Relaxed point defects in B5C7RbN4 (P3m1)

Each is one defect in a periodic cell, named by the atoms that it adds and removes. Nearby atoms may have rearranged, and its site needn't be the most stable one. Unless it was free, the lattice is the bulk crystal's, which may come from another functional.

One N vacancy (B20C28N15Rb4, net moment 1 μB), relaxed in r2SCAN:
67
Lattice="10.0543 0 0 -5.0272 8.7073 0 20.1086 -8.7073 8.8696" pbc="T T T"
Rb 4.975 0.057 2.595
Rb 7.539 4.327 2.609
Rb 10.148 0.079 2.652
Rb 2.502 4.23 2.652
B 12.579 1.444 5.33
N 12.56 0.012 5.553
N 13.81 2.178 5.551
B 13.792 -5.06 5.749
B 18.831 -5.091 5.724
B 21.339 -5.072 5.73
N 15.063 -4.373 5.692
N 12.54 -4.338 5.688
N 20.082 -4.348 5.683
B 12.548 -2.883 5.731
B 15.074 -2.909 5.732
N 11.293 -2.157 5.686
N 13.815 -2.175 5.669
N 16.331 -2.185 5.702
N 18.838 -2.169 5.716
B 11.311 -0.702 5.724
B 13.819 -0.72 5.692
B 16.343 -0.728 5.742
N 15.082 0 5.656
N 17.599 0.01 5.697
B 15.074 1.454 5.69
B 17.598 1.461 5.728
N 8.806 2.202 5.687
N 16.332 2.184 5.662
N 17.544 -4.417 5.761
B 17.574 -2.926 5.786
B 20.092 -2.893 5.751
B 18.862 -0.696 5.785
N 10.084 0.076 5.76
B 16.267 -5.171 5.854
B 10.098 1.558 5.854
C 25.145 -7.297 8.739
C 21.362 -7.994 8.771
C 23.899 -7.994 8.754
C 26.392 -7.994 8.77
C 28.927 -7.994 8.789
C 20.117 -7.296 8.776
C 22.631 -7.262 8.768
C 27.658 -7.261 8.791
B 20.118 -5.811 8.795
C 22.631 -5.796 8.767
B 25.144 -5.81 8.757
C 27.659 -5.798 8.771
C 18.83 -5.068 8.784
C 21.405 -5.067 8.783
C 23.857 -5.067 8.769
C 26.432 -5.067 8.758
C 18.849 -3.641 8.787
C 21.387 -3.641 8.796
C 23.875 -3.64 8.794
C 26.413 -3.639 8.78
C 17.604 -2.942 8.794
C 20.117 -2.907 8.798
C 22.631 -2.943 8.815
C 25.145 -2.907 8.799
B 17.604 -1.456 8.807
B 22.631 -1.456 8.832
C 20.118 -1.442 8.785
C 25.144 -1.442 8.798
C 16.317 -0.713 8.787
C 18.891 -0.713 8.775
C 21.345 -0.713 8.795
C 23.918 -0.713 8.809
